Relaxed structures from a DFT study of interstitial H in amorphous Ga2O3

They can include metastable forms and reference structures, such as a clean host or a free molecule. Learned potentials proposed many of the starting structures, and made any amorphous part.

A periodic cell (Ga72HO108, charge +1), relaxed in HSE06:
181
Lattice="12.8654 0 0 0 12.8654 0 0 0 12.8654" pbc="T T T"
O 2.202 9.542 0.031
O 9.235 7.399 0.142
O 12.751 12.062 0.09
O 6.447 7.097 0.236
O 4.964 11.214 0.153
Ga 5.792 4.189 0.336
Ga 10.7 6.261 0.27
Ga 6.788 11.199 0.4
O 3.348 0.939 0.518
O 1.761 6.303 0.6
O 12.149 9.287 0.572
Ga 6.991 1.326 0.732
Ga 7.895 6.212 0.726
Ga 1.905 2.061 0.992
Ga 2.214 8.032 1.03
O 2.54 3.853 1.079
O 9.784 10.166 1.092
Ga 11.399 11.192 1.096
Ga 5.316 8.165 1.178
O 8.336 2.35 1.429
O 12.754 4.175 1.438
Ga 4.311 12.453 1.357
Ga 11.436 1.479 1.724
H 8.672 7.996 1.752
O 10.59 12.736 1.883
O 5.814 0.582 1.974
O 0.4 1.49 2.021
O 11.046 6.307 2.045
O 3.738 7.72 1.975
Ga 1.481 5.207 2.072
O 6.07 9.5 2.133
O 7.56 11.546 2.12
O 5.473 4.085 2.166
O 8.302 5.694 2.443
Ga 12.29 8.918 2.402
Ga 8.562 10.106 2.517
O 1.167 8.36 2.616
O 10.679 2.851 2.698
O 8.52 8.274 2.671
O 12.242 10.765 2.782
O 3.791 11.513 2.835
Ga 11.624 4.605 2.85
O 2.705 2.244 3.012
Ga 3.815 3.723 2.981
O 5.901 6.736 3.065
O 3.034 5.392 3.24
Ga 6.797 4.928 3.269
Ga 10.02 6.824 3.532
Ga 6.757 12.776 3.461
Ga 9.04 2.509 3.584
O 0.358 5.389 3.592
Ga 9.91 12.451 3.605
Ga 1.101 1.751 3.714
Ga 4.133 6.923 3.656
Ga 5.317 9.908 3.75
O 8.49 0.701 3.79
O 11.197 8.354 3.799
O 7.42 3.284 3.913
O 9.475 10.711 4.003
O 10.538 5.145 4.242
Ga 2.017 8.908 4.172
Ga 2.779 11.927 4.238
O 1.249 0.054 4.3
Ga 7.247 7.35 4.256
O 3.86 8.86 4.282
Ga 12.773 11.582 4.386
O 11.4 0.129 4.518
O 6.068 11.391 4.562
O 1.568 10.564 4.714
O 5.797 0.941 4.79
O 4.536 3.633 4.771
O 0.004 2.562 4.919
O 8.99 7.43 4.947
O 6.453 8.827 4.948
Ga 6.118 2.662 5.087
O 6.921 5.658 5.053
Ga 10.461 9.545 5.08
O 9.97 2.714 5.348
Ga 0.68 6.114 5.265
O 1.685 7.631 5.435
O 4.106 6.538 5.534
Ga 11.392 1.595 5.67
O 11.911 10.546 5.715
Ga 10.638 4.495 5.943
Ga 3.692 4.803 5.942
O 3.598 12.159 5.869
O 1.794 4.708 5.972
Ga 5.449 12.425 6.036
O 12.04 6.272 6.323
Ga 0.755 3.309 6.488
O 6.806 3.25 6.638
Ga 7.555 4.95 6.61
Ga 3.241 7.736 6.71
O 9.711 9.159 6.68
O 9.316 5.396 6.823
Ga 6.386 8.845 6.756
Ga 9.249 7.297 6.861
O 11.882 3.627 7.057
O 8.864 11.896 7.138
O 1.517 1.815 7.177
O 2.974 9.531 7.249
Ga 2.557 11.334 7.167
O 11.615 0.727 7.321
O 6.264 0.108 7.541
O 7.505 7.578 7.454
Ga 12.496 10.427 7.461
O 5.99 10.451 7.498
O 4.188 4.577 7.675
O 0.858 11.787 7.697
O 4.977 8.052 7.78
O 0.175 8.728 7.929
Ga 12.074 7.044 8.03
Ga 10.118 12.759 8.017
Ga 5.784 3.576 8.206
O 2.376 6.904 8.169
Ga 7.414 11.575 8.211
O 4.642 2.062 8.284
Ga 2.884 2.313 8.342
O 6.793 5.175 8.275
O 10.339 7.579 8.464
Ga 0.289 0.81 8.577
Ga 9.788 9.369 8.588
O 11.021 10.86 8.643
O 3.678 11.684 8.587
Ga 4.394 9.852 8.69
Ga 6.139 6.812 8.758
Ga 11.634 3.855 8.946
O 2.123 3.826 9.051
O 12.395 5.567 9.129
Ga 1.686 8.399 9.122
Ga 5.973 0.912 9.232
Ga 3.137 5.455 9.162
O 8.187 9.986 9.212
O 6.926 2.54 9.348
O 9.894 3.874 9.312
O 9.569 0.875 9.428
O 12.694 2.448 9.507
O 2.047 1.073 9.564
Ga 8.76 2.567 9.669
O 4.756 6.099 9.866
O 3.041 9.258 9.931
O 7.257 12.502 9.861
Ga 3.18 12.571 10.081
O 12.395 12.795 10.155
O 0.456 7.782 10.314
O 5.317 10.21 10.32
O 6.71 7.63 10.356
Ga 6.955 9.447 10.494
Ga 11.361 11.214 10.5
O 4.669 0.661 10.624
Ga 1.382 2.904 10.595
O 2.246 5.814 10.831
Ga 0.371 5.986 10.783
O 0.001 10.231 10.935
O 10.464 9.226 10.968
Ga 8.664 0.129 11.072
O 3.126 3.205 11.431
O 0.251 4.228 11.429
O 8.669 2.08 11.48
Ga 5.305 6.889 11.486
O 2.685 11.549 11.478
Ga 12.167 8.584 11.571
Ga 3.838 9.957 11.629
O 10.105 11.935 11.592
Ga 12.446 0.699 11.816
Ga 4.201 1.827 11.941
O 11.989 6.766 12.039
O 1.013 1.808 12.166
O 7.604 9.849 12.206
Ga 1.136 10.862 12.219
O 4.478 8.352 12.321
Ga 2.837 4.939 12.353
Ga 9.349 9.266 12.406
O 4.629 5.365 12.48
O 7.476 12.772 12.562
O 5.771 2.438 12.67
Ga 12.032 3.618 12.71
O 7.545 4.619 12.733
O 11.321 1.888 12.768
Ga 8.894 3.293 12.816
O 10.345 4.458 12.764

A periodic cell (Ga72HO108, charge -1), relaxed in r2SCAN:
181
Lattice="12.8654 0 0 0 12.8654 0 0 0 12.8654" pbc="T T T"
O 7.593 4.778 0.043
Ga 8.88 3.422 0.05
O 2.246 9.549 0.057
O 5.03 11.23 0.145
O 12.78 12.057 0.121
Ga 10.708 6.225 0.161
O 6.438 7.117 0.289
Ga 5.865 4.256 0.403
Ga 6.862 11.238 0.393
O 3.356 0.932 0.502
O 1.789 6.27 0.59
O 12.216 9.274 0.574
Ga 7.024 1.365 0.744
Ga 1.855 2.012 0.905
Ga 7.944 6.498 1.011
Ga 2.203 8.013 1.027
O 2.541 3.788 1.063
O 9.803 10.105 1.124
Ga 11.423 11.141 1.087
Ga 5.284 8.193 1.174
O 12.781 4.139 1.391
Ga 4.337 12.45 1.354
O 8.337 2.398 1.501
Ga 11.452 1.449 1.698
O 10.592 12.705 1.82
O 11.042 6.29 1.942
O 5.85 0.571 1.977
O 0.418 1.449 2.012
Ga 1.505 5.15 2.05
O 3.725 7.71 1.99
O 7.597 11.465 2.127
O 5.486 4.031 2.208
O 6.043 9.482 2.176
Ga 12.282 8.88 2.392
O 8.367 5.563 2.546
Ga 8.479 9.886 2.477
O 10.699 2.852 2.62
O 8.372 8.06 2.591
O 1.166 8.325 2.616
Ga 11.624 4.608 2.782
O 12.257 10.736 2.787
O 3.785 11.523 2.832
Ga 3.834 3.656 3.005
O 2.744 2.177 3.052
O 5.9 6.663 3.059
O 3.056 5.338 3.236
Ga 6.795 4.881 3.343
Ga 9.918 6.802 3.386
Ga 9.04 2.507 3.51
O 0.378 5.368 3.544
Ga 9.883 12.369 3.509
Ga 6.786 12.721 3.462
Ga 1.115 1.729 3.711
Ga 4.147 6.876 3.654
O 11.157 8.303 3.727
O 8.504 0.671 3.757
Ga 5.326 9.863 3.803
O 9.432 10.64 3.915
O 7.412 3.231 3.963
O 10.581 5.191 4.174
Ga 7.309 7.365 4.176
Ga 2.016 8.891 4.163
Ga 2.78 11.93 4.25
O 1.229 0.032 4.331
O 3.858 8.831 4.315
Ga 12.742 11.546 4.409
O 11.355 0.077 4.481
O 6.119 11.336 4.577
O 1.574 10.544 4.73
O 4.555 3.576 4.803
O 5.847 0.859 4.853
O 12.857 2.548 4.886
O 9.043 7.377 4.937
O 6.436 8.762 4.962
Ga 10.39 9.471 4.998
Ga 6.137 2.588 5.14
O 6.936 5.673 5.08
O 10.022 2.793 5.207
Ga 0.695 6.078 5.221
O 1.718 7.584 5.406
O 4.136 6.495 5.534
Ga 11.344 1.579 5.619
O 11.869 10.431 5.687
Ga 10.679 4.562 5.876
Ga 3.692 4.764 5.938
O 3.653 12.129 5.869
O 1.798 4.668 5.951
Ga 5.524 12.311 6.111
O 12.061 6.234 6.275
Ga 0.724 3.279 6.472
O 9.326 9.276 6.461
Ga 7.588 4.938 6.615
H 8.996 1.349 6.71
O 6.822 3.231 6.674
Ga 3.274 7.72 6.681
O 9.349 5.386 6.835
Ga 9.241 7.319 6.835
Ga 6.444 8.835 6.766
O 11.855 3.627 7.037
O 1.516 1.79 7.147
O 3.021 9.519 7.234
Ga 2.584 11.325 7.156
O 11.578 0.741 7.278
Ga 12.562 10.354 7.414
O 5.969 10.486 7.423
O 7.499 7.529 7.477
O 6.367 0.094 7.604
O 0.873 11.773 7.594
O 4.197 4.561 7.676
O 9.04 11.633 7.661
Ga 9.712 0.472 7.756
O 5.01 8.054 7.805
O 0.337 8.655 7.775
Ga 12.081 7.088 7.97
O 2.436 6.872 8.148
Ga 5.775 3.58 8.215
O 10.407 7.821 8.207
Ga 9.645 9.796 8.203
O 4.651 2.026 8.25
Ga 2.881 2.292 8.313
O 6.825 5.151 8.294
Ga 7.357 11.519 8.411
Ga 0.201 0.777 8.515
O 3.693 11.678 8.6
Ga 4.404 9.821 8.682
O 11.238 10.59 8.669
Ga 6.16 6.787 8.771
Ga 11.597 3.873 8.917
O 2.116 3.807 9.036
O 12.37 5.587 9.079
Ga 1.716 8.372 9.078
Ga 3.149 5.426 9.161
O 8.08 9.883 9.229
Ga 5.996 0.943 9.276
O 6.872 2.605 9.436
O 9.878 4.009 9.393
O 9.534 1.074 9.485
O 12.642 2.437 9.461
O 2.047 1.084 9.553
Ga 8.709 2.733 9.778
O 4.775 6.046 9.878
O 3.056 9.232 9.927
O 7.272 12.553 9.985
Ga 3.177 12.591 10.086
O 12.486 12.72 10.082
O 0.431 7.779 10.221
O 5.349 10.188 10.309
O 6.724 7.547 10.407
Ga 11.401 11.134 10.428
O 4.679 0.675 10.643
Ga 1.344 2.824 10.556
Ga 6.955 9.352 10.571
Ga 0.375 5.98 10.724
O 2.259 5.833 10.818
O 0.1 10.22 10.94
Ga 8.761 0.257 11.095
O 10.531 9.356 11.097
O 3.094 3.175 11.421
O 0.28 4.22 11.385
Ga 5.324 6.833 11.52
O 2.732 11.549 11.492
O 8.6 2.201 11.58
Ga 12.212 8.6 11.557
Ga 3.847 9.944 11.609
O 10.363 12.207 11.566
Ga 12.237 0.587 11.757
Ga 4.236 1.862 11.96
O 12.056 6.775 12.014
O 0.894 1.76 12.128
O 7.636 9.837 12.24
Ga 1.169 10.882 12.248
Ga 2.826 4.903 12.331
O 4.478 8.335 12.301
O 4.624 5.341 12.508
Ga 9.37 9.164 12.471
O 7.615 12.81 12.62
O 5.801 2.487 12.694
Ga 12.071 3.549 12.658
O 10.406 4.432 12.69
O 11.262 1.868 12.755
O 9.25 7.319 12.814

A periodic cell (Ga72HO108, charge -1), relaxed in HSE06:
181
Lattice="12.8654 0 0 0 12.8654 0 0 0 12.8654" pbc="T T T"
Ga 8.856 3.429 0.038
O 7.577 4.785 0.065
O 2.239 9.541 0.052
O 5.039 11.249 0.142
O 12.782 12.05 0.114
Ga 10.682 6.229 0.165
O 6.414 7.118 0.301
Ga 5.856 4.252 0.419
Ga 6.864 11.244 0.389
O 3.361 0.939 0.504
O 1.779 6.271 0.595
O 12.222 9.268 0.592
Ga 7.026 1.36 0.742
Ga 1.849 2.014 0.871
Ga 7.924 6.518 1.022
Ga 2.19 8.013 1.033
O 2.516 3.785 1.065
O 9.82 10.122 1.117
Ga 11.448 11.14 1.105
Ga 5.261 8.208 1.166
O 12.761 4.149 1.383
Ga 4.34 12.454 1.354
O 8.333 2.401 1.486
Ga 11.464 1.463 1.691
O 10.63 12.71 1.836
O 11.019 6.287 1.944
O 5.865 0.558 1.973
O 0.43 1.473 2.002
Ga 1.498 5.145 2.046
O 3.715 7.69 1.977
O 7.595 11.447 2.125
O 5.479 4.038 2.222
O 6.006 9.489 2.171
Ga 12.286 8.877 2.406
Ga 8.518 9.898 2.478
O 10.696 2.85 2.618
O 8.349 5.597 2.558
O 8.36 8.086 2.599
O 1.167 8.331 2.629
Ga 11.617 4.617 2.777
O 12.264 10.728 2.802
O 3.766 11.547 2.823
Ga 3.834 3.661 3.03
O 2.755 2.189 3.083
O 5.893 6.665 3.07
O 3.051 5.337 3.234
Ga 6.79 4.891 3.35
Ga 9.907 6.798 3.394
Ga 9.043 2.503 3.506
O 0.377 5.363 3.54
Ga 9.902 12.38 3.514
Ga 6.795 12.711 3.456
Ga 4.141 6.876 3.649
O 8.513 0.668 3.735
Ga 1.124 1.728 3.702
O 11.14 8.308 3.722
Ga 5.332 9.851 3.808
O 9.454 10.653 3.916
O 7.423 3.242 3.956
O 10.584 5.189 4.174
Ga 7.302 7.371 4.173
Ga 2.02 8.891 4.176
Ga 2.779 11.937 4.247
O 1.227 0.028 4.31
O 3.857 8.82 4.29
Ga 12.753 11.539 4.42
O 11.36 0.058 4.507
O 6.097 11.344 4.573
O 1.587 10.548 4.729
O 5.872 0.871 4.843
O 4.565 3.586 4.816
O -0.001 2.527 4.889
O 9.028 7.364 4.936
O 6.433 8.764 4.971
Ga 10.409 9.484 4.999
Ga 6.149 2.601 5.131
O 6.925 5.676 5.083
O 10.034 2.786 5.201
Ga 0.704 6.072 5.215
O 1.709 7.588 5.416
O 4.112 6.498 5.533
Ga 11.35 1.57 5.621
O 11.897 10.41 5.696
Ga 10.669 4.55 5.87
O 1.798 4.661 5.948
Ga 3.692 4.768 5.948
O 3.648 12.144 5.866
Ga 5.514 12.343 6.09
O 12.072 6.233 6.263
Ga 0.723 3.273 6.462
O 9.346 9.27 6.453
H 9.03 1.306 6.65
Ga 7.581 4.95 6.615
O 6.825 3.24 6.666
Ga 3.266 7.713 6.697
O 9.343 5.383 6.821
Ga 9.236 7.318 6.827
Ga 6.434 8.818 6.774
O 11.864 3.648 7.033
O 1.516 1.799 7.154
O 3.055 9.52 7.207
Ga 2.593 11.316 7.152
O 11.586 0.751 7.284
Ga 12.573 10.338 7.432
O 7.503 7.529 7.483
O 5.98 10.458 7.453
O 6.354 0.073 7.597
O 0.883 11.751 7.588
Ga 9.72 0.455 7.743
O 4.197 4.56 7.681
O 9.034 11.623 7.664
O 5.012 8.035 7.811
O 0.335 8.64 7.831
Ga 12.074 7.077 7.945
O 4.652 2.025 8.236
Ga 5.774 3.578 8.203
O 2.442 6.868 8.167
O 10.408 7.814 8.19
Ga 9.641 9.791 8.196
Ga 2.884 2.281 8.318
O 6.815 5.153 8.288
Ga 7.352 11.508 8.411
Ga 0.204 0.791 8.519
O 3.693 11.671 8.597
Ga 4.416 9.822 8.671
O 11.232 10.582 8.667
Ga 6.158 6.782 8.784
Ga 11.61 3.891 8.912
O 2.142 3.793 9.054
O 12.379 5.611 9.087
Ga 1.719 8.346 9.115
Ga 3.154 5.417 9.174
O 8.093 9.882 9.242
Ga 5.997 0.946 9.26
O 12.654 2.452 9.447
O 6.872 2.606 9.418
O 9.892 4.005 9.386
O 2.049 1.073 9.546
O 9.504 1.08 9.454
Ga 8.709 2.742 9.76
O 4.774 6.043 9.89
O 3.062 9.241 9.906
O 7.265 12.557 9.973
Ga 3.181 12.586 10.079
O 12.481 12.729 10.074
O 0.496 7.787 10.321
O 5.351 10.172 10.308
O 6.719 7.544 10.415
Ga 11.399 11.137 10.423
O 4.672 0.691 10.626
Ga 1.341 2.828 10.559
Ga 6.959 9.347 10.572
Ga 0.369 5.982 10.746
O 2.253 5.799 10.826
O 0.087 10.229 10.949
Ga 8.754 0.267 11.078
O 10.538 9.362 11.115
O 3.083 3.162 11.447
O 0.253 4.212 11.378
Ga 5.321 6.83 11.528
O 2.738 11.538 11.48
O 10.361 12.23 11.534
O 8.604 2.213 11.56
Ga 12.212 8.606 11.582
Ga 3.843 9.933 11.587
Ga 12.234 0.582 11.752
Ga 4.241 1.857 11.96
O 12.015 6.773 12.005
O 0.898 1.742 12.107
O 7.639 9.841 12.239
Ga 1.176 10.88 12.24
Ga 2.828 4.896 12.342
O 4.474 8.337 12.292
O 4.623 5.329 12.508
Ga 9.37 9.174 12.475
O 7.621 12.813 12.613
O 5.799 2.485 12.705
Ga 12.044 3.568 12.656
O 10.381 4.438 12.695
O 11.278 1.873 12.751
O 9.233 7.334 12.833

A periodic cell (Ga72HO108, charge -1), relaxed in r2SCAN:
181
Lattice="12.8654 0 0 0 12.8654 0 0 0 12.8654" pbc="T T T"
Ga 8.936 3.365 0.012
O 7.643 4.727 0.146
O 5.067 11.246 0.109
Ga 10.755 6.179 0.174
O 6.491 7.088 0.276
Ga 5.875 4.275 0.391
Ga 6.885 11.228 0.383
O 0.381 12.059 0.388
O 3.393 0.957 0.494
O 12.178 9.258 0.503
O 1.766 6.241 0.612
Ga 7.023 1.36 0.723
Ga 1.903 2.006 1.029
Ga 7.999 6.475 1.015
Ga 2.187 7.986 1.014
Ga 11.452 11.222 0.999
O 2.583 3.809 1.129
Ga 5.318 8.172 1.149
O 9.807 10.041 1.143
Ga 4.341 12.437 1.305
O 8.405 2.308 1.434
O 12.771 4.152 1.487
Ga 11.373 1.463 1.798
O 5.864 0.554 1.928
O 3.737 7.69 1.931
O 10.993 6.23 1.974
O 10.601 12.701 1.979
O 0.358 1.514 2.062
Ga 1.461 5.171 2.108
O 6.049 9.489 2.14
O 7.626 11.474 2.105
O 5.472 4.056 2.196
Ga 12.231 8.908 2.336
Ga 8.517 9.894 2.488
O 8.386 5.596 2.596
O 8.373 8.065 2.618
O 1.133 8.34 2.565
O 10.65 2.878 2.738
O 12.203 10.733 2.753
O 3.785 11.508 2.787
Ga 3.786 3.687 2.938
Ga 11.597 4.614 2.871
O 2.697 2.17 3.048
O 5.893 6.687 3.048
Ga 6.788 4.913 3.318
O 3.018 5.368 3.265
Ga 9.913 6.818 3.436
Ga 6.784 12.726 3.424
Ga 9.023 2.475 3.623
O 0.328 5.416 3.623
Ga 4.134 6.904 3.627
Ga 9.87 12.332 3.642
Ga 1.06 1.727 3.743
O 11.176 8.286 3.721
Ga 5.29 9.89 3.746
O 8.48 0.655 3.811
O 7.392 3.248 3.939
O 9.385 10.591 4.007
Ga 1.973 8.878 4.125
Ga 7.317 7.417 4.157
Ga 2.731 11.908 4.173
O 1.191 0.017 4.3
O 10.558 5.203 4.288
O 3.826 8.841 4.25
Ga 12.709 11.536 4.358
O 6.068 11.367 4.536
O 11.323 0.072 4.621
O 5.753 0.913 4.721
O 1.544 10.534 4.678
O 4.503 3.62 4.761
O 12.805 2.51 4.94
O 6.421 8.805 4.933
O 6.996 5.728 5.044
O 9.074 7.54 5.001
Ga 6.07 2.62 5.091
Ga 10.368 9.396 5.066
Ga 0.603 6.134 5.315
O 9.923 2.711 5.37
O 1.684 7.608 5.404
O 4.123 6.533 5.509
O 11.857 10.448 5.638
Ga 11.31 1.554 5.769
O 3.567 12.149 5.807
Ga 3.63 4.81 5.888
Ga 10.609 4.493 5.961
O 1.745 4.697 5.967
Ga 5.413 12.407 5.987
Ga 0.712 3.287 6.473
O 12.039 6.276 6.464
O 6.747 3.268 6.629
Ga 7.57 4.937 6.568
Ga 3.246 7.745 6.658
Ga 6.421 8.878 6.735
O 9.704 9.206 6.768
O 9.316 5.406 6.889
Ga 9.272 7.326 6.913
O 11.847 3.578 7.036
Ga 2.526 11.352 7.121
O 1.46 1.802 7.201
O 2.994 9.551 7.189
O 8.845 12.08 7.153
Ga 12.481 10.406 7.368
O 5.986 10.508 7.429
O 6.208 0.163 7.476
O 11.56 0.726 7.46
O 7.526 7.646 7.502
O 4.12 4.66 7.645
O 0.827 11.798 7.62
O 4.986 8.083 7.751
O 0.227 8.74 7.769
O 4.561 2.088 8.092
Ga 5.661 3.68 8.145
O 2.372 6.91 8.117
O 6.77 5.227 8.2
Ga 12.074 7.028 8.217
Ga 7.389 11.666 8.178
Ga 10.169 12.611 8.183
Ga 2.823 2.35 8.335
O 10.315 7.58 8.556
Ga 4.38 9.861 8.626
O 11.105 10.796 8.624
O 3.647 11.699 8.559
Ga 0.279 0.776 8.66
Ga 6.149 6.858 8.735
Ga 9.798 9.387 8.68
O 9.768 3.092 8.869
Ga 11.463 3.665 8.91
Ga 1.635 8.423 9.018
Ga 5.885 1.064 9.117
O 2.099 3.863 9.086
O 12.14 5.382 9.237
Ga 3.119 5.505 9.169
O 8.159 10.082 9.197
O 6.664 2.756 9.436
O 2.073 1.114 9.6
O 12.67 2.427 9.558
O 7.232 12.766 9.741
Ga 8.345 3.498 9.913
O 4.779 6.105 9.853
O 3.025 9.197 9.868
O 0.215 7.65 9.963
O 9.928 12.632 9.996
Ga 3.199 12.584 10.084
O 6.753 7.636 10.346
O 5.322 10.217 10.251
O 12.641 12.717 10.255
H 8.263 4.909 10.522
Ga 6.968 9.46 10.483
Ga 11.364 11.301 10.539
O 4.664 0.744 10.579
Ga 1.363 2.851 10.627
Ga 0.331 5.904 10.736
O 2.229 5.922 10.825
O 10.429 9.347 10.945
O 0.076 10.165 10.895
Ga 8.52 0.434 10.968
O 8.627 2.266 11.395
O 3.114 3.228 11.439
O 2.774 11.49 11.447
Ga 5.388 6.851 11.49
Ga 12.147 8.597 11.492
Ga 3.839 9.883 11.538
O 0.408 4.236 11.556
Ga 4.247 1.894 11.942
Ga 12.444 0.466 12.037
O 12.088 6.799 12.022
O 0.932 1.831 12.247
O 7.658 9.868 12.177
Ga 1.202 10.813 12.216
O 10.948 11.974 12.225
Ga 2.81 4.943 12.347
O 4.58 8.355 12.261
O 4.639 5.361 12.477
Ga 9.373 9.157 12.467
O 7.608 12.819 12.532
O 10.475 4.384 12.641
O 5.828 2.503 12.668
Ga 12.159 3.464 12.745
O 11.294 1.825 12.842
O 9.302 7.297 12.807
O 2.253 9.416 12.784

A periodic cell (Ga72HO108, charge -1), relaxed in HSE06:
181
Lattice="12.8654 0 0 0 12.8654 0 0 0 12.8654" pbc="T T T"
O 5.08 11.27 0.113
O 7.632 4.74 0.168
Ga 10.741 6.186 0.18
O 6.475 7.092 0.288
Ga 5.869 4.276 0.404
Ga 6.888 11.231 0.382
O 0.392 12.055 0.382
O 3.404 0.97 0.501
O 12.185 9.26 0.513
O 1.762 6.24 0.621
Ga 7.026 1.359 0.72
Ga 1.905 2.014 1.014
Ga 7.986 6.5 1.03
Ga 2.18 7.984 1.021
Ga 11.469 11.225 0.994
O 2.572 3.813 1.134
Ga 5.3 8.181 1.148
O 9.819 10.052 1.137
Ga 4.348 12.446 1.309
O 8.403 2.318 1.421
O 12.762 4.156 1.487
Ga 11.389 1.471 1.787
O 5.881 0.55 1.929
O 3.729 7.677 1.927
O 10.974 6.215 1.98
O 10.63 12.707 1.981
O 0.369 1.528 2.053
Ga 1.459 5.169 2.11
O 6.019 9.491 2.142
O 7.624 11.454 2.106
O 5.466 4.062 2.206
Ga 12.236 8.915 2.341
Ga 8.546 9.897 2.485
O 8.372 5.624 2.609
O 8.362 8.081 2.618
O 1.136 8.351 2.571
O 10.651 2.871 2.736
O 12.204 10.734 2.756
O 3.768 11.537 2.781
Ga 11.598 4.614 2.873
Ga 3.782 3.692 2.95
O 2.696 2.184 3.059
O 5.888 6.689 3.055
Ga 6.784 4.922 3.322
O 3.015 5.368 3.265
Ga 9.913 6.805 3.445
Ga 6.791 12.714 3.419
Ga 9.016 2.461 3.592
O 0.329 5.415 3.625
Ga 4.132 6.901 3.627
Ga 9.884 12.331 3.629
Ga 1.066 1.72 3.736
O 11.163 8.289 3.708
O 8.488 0.644 3.784
Ga 5.304 9.875 3.76
O 7.405 3.259 3.934
O 9.402 10.596 4.002
Ga 1.984 8.879 4.131
Ga 7.316 7.419 4.151
O 3.832 8.833 4.235
Ga 2.729 11.913 4.173
O 1.186 0.01 4.285
O 10.57 5.191 4.296
Ga 12.717 11.523 4.36
O 6.046 11.377 4.535
O 11.324 0.042 4.632
O 5.781 0.928 4.716
O 1.553 10.535 4.67
O 4.502 3.625 4.768
O 12.806 2.482 4.943
O 6.43 8.806 4.944
O 6.98 5.734 5.044
O 9.07 7.519 4.992
Ga 6.077 2.638 5.079
Ga 10.385 9.402 5.058
Ga 0.603 6.139 5.319
O 9.921 2.67 5.356
O 1.692 7.61 5.403
O 4.106 6.531 5.511
O 11.878 10.429 5.643
Ga 11.315 1.523 5.76
O 3.56 12.168 5.805
Ga 10.553 4.427 5.943
Ga 3.623 4.81 5.894
O 1.74 4.692 5.963
Ga 5.4 12.443 5.967
Ga 0.699 3.287 6.46
O 12.062 6.322 6.472
O 6.739 3.286 6.619
Ga 7.544 4.964 6.575
Ga 3.244 7.742 6.667
Ga 6.43 8.858 6.745
O 9.688 9.201 6.74
O 9.303 5.393 6.866
Ga 9.28 7.314 6.899
O 11.842 3.606 7.022
Ga 2.541 11.348 7.124
O 1.454 1.821 7.208
O 3.038 9.558 7.164
O 8.841 12.082 7.177
Ga 12.497 10.408 7.375
O 6.186 0.138 7.477
O 11.556 0.726 7.462
O 7.535 7.623 7.499
O 6.007 10.474 7.463
O 4.115 4.653 7.648
O 0.841 11.796 7.606
O 4.995 8.066 7.754
O 0.245 8.753 7.798
O 4.557 2.087 8.09
Ga 5.657 3.673 8.135
O 2.379 6.911 8.13
O 6.756 5.224 8.21
Ga 12.08 7.038 8.214
Ga 7.382 11.658 8.182
Ga 10.174 12.605 8.194
Ga 2.82 2.346 8.34
O 10.322 7.599 8.531
Ga 9.788 9.397 8.638
Ga 4.398 9.858 8.616
O 11.105 10.792 8.618
O 3.649 11.688 8.565
Ga 0.279 0.788 8.66
Ga 6.143 6.852 8.749
O 9.78 3.124 8.879
Ga 11.475 3.683 8.9
Ga 1.633 8.406 9.042
Ga 5.88 1.062 9.109
O 2.122 3.855 9.108
O 12.145 5.396 9.238
Ga 3.12 5.502 9.18
O 8.167 10.074 9.205
O 6.669 2.748 9.415
O 12.681 2.44 9.54
O 2.072 1.103 9.591
O 7.225 12.768 9.736
O 3.028 9.197 9.849
Ga 8.343 3.493 9.906
O 4.772 6.107 9.866
O 0.215 7.651 9.983
O 9.917 12.619 10.002
Ga 3.201 12.581 10.084
O 12.623 12.725 10.243
O 5.323 10.194 10.252
O 6.749 7.631 10.353
H 8.241 4.898 10.54
Ga 6.973 9.452 10.486
Ga 11.363 11.296 10.545
O 4.654 0.758 10.572
Ga 1.362 2.855 10.633
Ga 0.32 5.904 10.747
O 2.217 5.909 10.834
O 0.075 10.169 10.905
Ga 8.51 0.433 10.963
O 10.441 9.354 10.967
O 8.623 2.265 11.39
O 2.78 11.474 11.438
O 3.108 3.228 11.461
Ga 5.386 6.85 11.499
Ga 12.145 8.602 11.503
Ga 3.827 9.862 11.512
O 0.384 4.228 11.55
Ga 4.249 1.898 11.944
Ga 12.457 0.463 12.03
O 12.074 6.802 12.028
O 0.95 1.814 12.233
O 7.663 9.872 12.176
Ga 1.21 10.807 12.216
O 10.969 11.981 12.226
O 4.575 8.355 12.259
Ga 2.812 4.945 12.357
O 4.639 5.356 12.479
Ga 9.376 9.165 12.469
O 7.618 12.821 12.534
O 10.457 4.393 12.646
O 5.828 2.506 12.678
Ga 12.137 3.484 12.748
O 11.318 1.83 12.837
O 9.295 7.309 12.825
O 2.244 9.397 12.77
Ga 8.914 3.382 12.863
